Relaxed crystal structures

KFeWO5 (P321), relaxed in r2SCAN+U:
{"group": "P321", "cell": {"a": 5.495, "c": 8.742}, "sites": [["K", "2d", "1/3", "2/3", 0.9273], ["Fe", "2c", 0, 0, 0.209], ["W", "2d", "1/3", "2/3", 0.3788], ["O", "1a", 0, 0, 0], ["O", "6g", 0.2774, 0.3661, 0.2499], ["O", "3f", 0.4328, 0, 0.5]]}

KFe2SbO5 (P3), relaxed in r2SCAN+U:
{"group": "P3", "cell": {"a": 5.238, "c": 11.639}, "sites": [["K", "1b", "1/3", "2/3", 0.003], ["K", "1c", "2/3", "1/3", 0.965], ["Fe", "1a", 0, 0, 0.1531], ["Fe", "1a", 0, 0, 0.8339], ["Fe", "1b", "1/3", "2/3", 0.2846], ["Fe", "1c", "2/3", "1/3", 0.2794], ["Sb", "1a", 0, 0, 0.4562], ["Sb", "1b", "1/3", "2/3", 0.7011], ["O", "1a", 0, 0, -0.0066], ["O", "3d", 0.354, -0.001, 0.1869], ["O", "3d", 0.6689, 0.0007, 0.3749], ["O", "3d", 0.6428, -0.0288, 0.7949]]}

KBiFe2O5 (P3), relaxed in r2SCAN+U:
{"group": "P3", "cell": {"a": 5.286, "c": 11.53}, "sites": [["K", "1b", "1/3", "2/3", 0.008], ["K", "1c", "2/3", "1/3", 0.9691], ["Fe", "1a", 0, 0, 0.1602], ["Fe", "1a", 0, 0, 0.8391], ["Fe", "1b", "1/3", "2/3", 0.2923], ["Fe", "1c", "2/3", "1/3", 0.2876], ["Bi", "1a", 0, 0, 0.4702], ["Bi", "1b", "1/3", "2/3", 0.6956], ["O", "1a", 0, 0, -0.0004], ["O", "3d", 0.3504, -0.001, 0.1955], ["O", "3d", 0.6508, 0.0005, 0.3861], ["O", "3d", 0.6525, -0.0182, 0.7974]]}

TlFeO2 (R-3c), relaxed in r2SCAN+U:
{"group": "R-3c", "cell": {"a": 5.525, "c": 29.306}, "sites": [["Tl", "12c", 0, 0, 0.1894], ["Fe", "12c", 0, 0, 0.0632], ["O", "6b", 0, 0, 0], ["O", "18e", 0.353, 0, 0.25]]}

RbTlFe2O4 (R-3), relaxed in r2SCAN+U:
{"group": "R-3", "cell": {"a": 5.594, "c": 29.275}, "sites": [["Rb", "6c", 0, 0, 0.3199], ["Tl", "6c", 0, 0, 0.195], ["Fe", "6c", 0, 0, 0.0638], ["Fe", "6c", 0, 0, 0.4373], ["O", "3a", 0, 0, 0], ["O", "3b", 0, 0, 0.5], ["O", "18f", 0.3627, -0.0058, 0.2523]]}

CsTlFe2O4 (R-3), relaxed in r2SCAN+U:
{"group": "R-3", "cell": {"a": 5.717, "c": 29.551}, "sites": [["Cs", "6c", 0, 0, 0.3172], ["Tl", "6c", 0, 0, 0.1941], ["Fe", "6c", 0, 0, 0.0641], ["Fe", "6c", 0, 0, 0.438], ["O", "3a", 0, 0, 0], ["O", "3b", 0, 0, 0.5], ["O", "18f", 0.3821, -0.0016, 0.25]]}

KTlFe2O4 (R-3), relaxed in r2SCAN+U:
{"group": "R-3", "cell": {"a": 5.536, "c": 28.973}, "sites": [["K", "6c", 0, 0, 0.3184], ["Tl", "6c", 0, 0, 0.1944], ["Fe", "6c", 0, 0, 0.0638], ["Fe", "6c", 0, 0, 0.4365], ["O", "3a", 0, 0, 0], ["O", "3b", 0, 0, 0.5], ["O", "18f", 0.3523, -0.0078, 0.2536]]}

KFeSb2O5 (C2), relaxed in r2SCAN+U:
{"group": "C2", "cell": {"a": 29.283, "b": 5.388, "c": 9.888, "beta": 108.13}, "sites": [["K", "4c", 0.2194, 0, 0.3976], ["K", "4c", 0.228, 0.4957, 0.8897], ["Fe", "4c", 0.1822, 0.5004, 0.193], ["Fe", "4c", 0.1929, 0.9987, 0.6779], ["Sb", "4c", 0.0277, 0.52, 0.6982], ["Sb", "4c", 0.0378, 0.0093, 0.1888], ["Sb", "4c", 0.1301, 0.4815, 0.4865], ["Sb", "4c", 0.1411, 0.9932, 0.9651], ["O", "2a", 0, 0.8888, 0], ["O", "2b", 0, 0.4195, 0.5], ["O", "4c", 0.0141, 0.2089, 0.7797], ["O", "4c", 0.0283, 0.7105, 0.29], ["O", "4c", 0.1466, 0.4318, 0.3136], ["O", "4c", 0.1534, 0.8216, 0.5236], ["O", "4c", 0.1634, 0.3285, 0.0196], ["O", "4c", 0.184, 0.8362, 0.1362], ["O", "4c", 0.1875, 0.9505, 0.8607], ["O", "4c", 0.1893, 0.334, 0.6186], ["O", "4c", 0.2442, 0.4157, 0.2988]]}

CsNaFe2O4 (R-3), relaxed in r2SCAN+U:
{"group": "R-3", "cell": {"a": 5.642, "c": 29.56}, "sites": [["Cs", "6c", 0, 0, 0.3193], ["Na", "6c", 0, 0, 0.2099], ["Fe", "6c", 0, 0, 0.0646], ["Fe", "6c", 0, 0, 0.4384], ["O", "3a", 0, 0, 0], ["O", "3b", 0, 0, 0.5], ["O", "18f", 0.3709, -0.0001, 0.249]]}
